Relaxed structures: P63/mmc Mg(10-10) on Pbcn Mo2C(010)

3 cells of Mg(10-10) on 2 of Mo2C(010), with [0001] along [001]; the film is strained by +0.2% and −0.6% in the plane and +0.2% along its normal. The learned potential PET-MAD placed the film on the substrate, for up to three pairs of terminations. DFT then relaxed up to 6 Å on each side of the interface, with the rest of the substrate held and the rest of the film rigid, and the same atoms of each slab alone.

The interface (C16Mg30Mo32), relaxed in r2SCAN+rVV10:
78
Lattice="0 5.2073 0 -9.4419 0 0 0 0 38.4" pbc="T T F"
C -7.083 1.304 7.186
C -2.362 1.304 7.186
Mo -6.102 3.021 7.407
Mo -1.381 3.021 7.407
Mo -8.051 4.79 7.408
Mo -3.33 4.79 7.408
C -9.44 3.905 8.715
C -4.719 3.905 8.715
Mo -5.931 0.409 8.779
Mo -1.21 0.409 8.779
Mo -8.233 2.192 8.78
Mo -3.513 2.192 8.78
Mo -5.919 3.012 10.234
Mo -1.198 3.012 10.234
Mo -8.246 4.797 10.236
Mo -3.526 4.797 10.236
C -4.721 1.301 10.261
C -0.001 1.301 10.261
Mo -5.875 0.409 11.779
Mo -1.155 0.409 11.779
Mo -8.287 2.193 11.78
Mo -3.566 2.193 11.78
C -7.081 3.904 11.772
C -2.36 3.904 11.772
C -7.074 1.299 13.257
C -2.366 1.302 13.258
Mo -5.882 3.014 13.268
Mo -1.166 3.01 13.26
Mo -8.281 4.801 13.259
Mo -3.556 4.794 13.265
C -0.011 3.904 14.747
Mo -5.931 0.418 14.83
Mo -1.226 0.422 14.829
Mo -8.227 2.189 14.808
Mo -3.499 2.173 14.844
C -4.71 3.905 14.757
Mo -5.894 3.035 16.243
Mo -1.202 3.039 16.239
Mo -8.252 4.786 16.214
C -0.016 1.297 16.342
Mo -3.524 4.758 16.257
C -4.712 1.299 16.382
Mo -6.096 0.474 17.731
Mo -8.077 2.157 17.651
Mo -1.347 0.491 17.762
Mo -3.342 2.069 17.79
C -7.105 3.933 17.764
C -2.342 3.883 17.849
Mg -0.728 3.409 19.3
Mg -3.897 4.34 19.312
Mg -6.929 3.734 19.846
Mg -8.602 0.996 20.188
Mg -5.278 1.415 20.333
Mg -2.223 1.214 20.505
Mg -2.27 3.818 22.227
Mg -8.634 3.787 22.268
Mg -5.343 3.879 22.317
Mg -6.986 1.232 23.072
Mg -3.825 1.23 23.179
Mg -0.67 1.211 23.162
Mg -6.979 3.828 25.032
Mg -3.831 3.828 25.032
Mg -0.684 3.828 25.032
Mg -8.552 1.224 25.94
Mg -5.405 1.224 25.94
Mg -2.258 1.224 25.94
Mg -8.554 3.829 27.793
Mg -5.407 3.829 27.793
Mg -2.26 3.829 27.793
Mg -6.982 1.223 28.648
Mg -3.834 1.223 28.648
Mg -0.687 1.223 28.648
Mg -6.983 3.826 30.571
Mg -3.835 3.826 30.571
Mg -0.688 3.826 30.571
Mg -8.556 1.222 31.34
Mg -5.409 1.222 31.34
Mg -2.262 1.222 31.34

The strained slab of P63/mmc Mg(10-10) alone (Mg30), relaxed in r2SCAN+rVV10:
30
Lattice="0 5.2073 0 -9.4419 0 0 0 0 25.6" pbc="T T F"
Mg -6.988 3.825 6.946
Mg -3.84 3.825 6.946
Mg -0.693 3.825 6.946
Mg -8.561 1.22 7.715
Mg -5.414 1.22 7.715
Mg -2.266 1.22 7.715
Mg -8.56 3.824 9.638
Mg -5.413 3.824 9.638
Mg -2.266 3.824 9.638
Mg -6.986 1.22 10.493
Mg -3.839 1.22 10.493
Mg -0.692 1.22 10.493
Mg -6.986 3.824 12.345
Mg -3.839 3.824 12.345
Mg -0.692 3.824 12.345
Mg -8.56 1.22 13.253
Mg -5.412 1.22 13.253
Mg -2.265 1.22 13.253
Mg -8.562 3.825 15.107
Mg -5.414 3.825 15.107
Mg -2.267 3.825 15.107
Mg -6.989 1.22 15.961
Mg -3.842 1.22 15.961
Mg -0.695 1.22 15.961
Mg -6.99 3.822 17.885
Mg -3.843 3.822 17.885
Mg -0.696 3.822 17.885
Mg -8.564 1.218 18.654
Mg -5.417 1.218 18.654
Mg -2.269 1.218 18.654

The interface (C16Mg30Mo32), relaxed in r2SCAN+rVV10:
78
Lattice="0 5.2073 0 -9.4419 0 0 0 0 38.4" pbc="T T F"
C -7.083 3.9 7.152
C -2.362 3.9 7.152
Mo -5.833 0.239 7.485
Mo -1.112 0.239 7.485
Mo -8.335 2.352 7.487
Mo -3.614 2.352 7.487
C -7.082 1.297 8.683
C -2.361 1.297 8.683
Mo -5.819 3.008 8.699
Mo -1.098 3.008 8.699
Mo -8.344 4.793 8.699
Mo -3.623 4.793 8.699
Mo -5.933 0.425 10.275
Mo -1.212 0.425 10.275
Mo -8.231 2.175 10.274
Mo -3.51 2.175 10.274
C -4.721 3.903 10.284
C 0 3.903 10.284
C -4.721 1.301 11.743
C 0 1.301 11.743
Mo -5.929 3.016 11.741
Mo -1.208 3.016 11.741
Mo -8.236 4.793 11.744
Mo -3.515 4.793 11.744
Mo -5.879 0.416 13.285
Mo -1.149 0.423 13.29
Mo -8.293 2.18 13.288
Mo -3.566 2.185 13.287
C -7.084 3.898 13.289
C -2.361 3.911 13.29
Mo -5.844 3.004 14.714
Mo -1.131 3.035 14.74
Mo -8.315 4.783 14.734
Mo -3.596 4.8 14.722
C -7.083 1.293 14.78
C -2.363 1.312 14.78
Mo -5.978 0.399 16.335
Mo -1.206 0.435 16.31
Mo -8.232 2.197 16.308
Mo -3.475 2.167 16.345
C -9.432 3.926 16.346
C -4.718 3.892 16.299
Mo -5.95 2.888 17.57
Mo -3.5 4.866 17.59
Mo -1.251 2.977 17.65
Mo -8.212 4.892 17.685
C -0.004 1.336 17.822
C -4.729 1.266 17.866
Mg -1.37 0.598 19.332
Mg -8.1 2.212 19.335
Mg -5.688 5.151 19.416
Mg -3.877 2.529 19.456
Mg -1.427 3.344 20.56
Mg -8.258 4.705 20.707
Mg -5.946 1.678 22.041
Mg -2.762 1.396 22.256
Mg -9.004 1.804 22.385
Mg -4.224 4.101 22.942
Mg -1.054 4.303 23.311
Mg -7.269 4.279 23.377
Mg -7.4 1.652 25.101
Mg -4.253 1.652 25.101
Mg -1.105 1.652 25.101
Mg -8.973 4.255 26.01
Mg -5.826 4.255 26.01
Mg -2.679 4.255 26.01
Mg -8.975 1.653 27.863
Mg -5.828 1.653 27.863
Mg -2.681 1.653 27.863
Mg -7.403 4.254 28.717
Mg -4.256 4.254 28.717
Mg -1.108 4.254 28.717
Mg -7.404 1.65 30.641
Mg -4.257 1.65 30.641
Mg -1.109 1.65 30.641
Mg -8.978 4.253 31.41
Mg -5.83 4.253 31.41
Mg -2.683 4.253 31.41
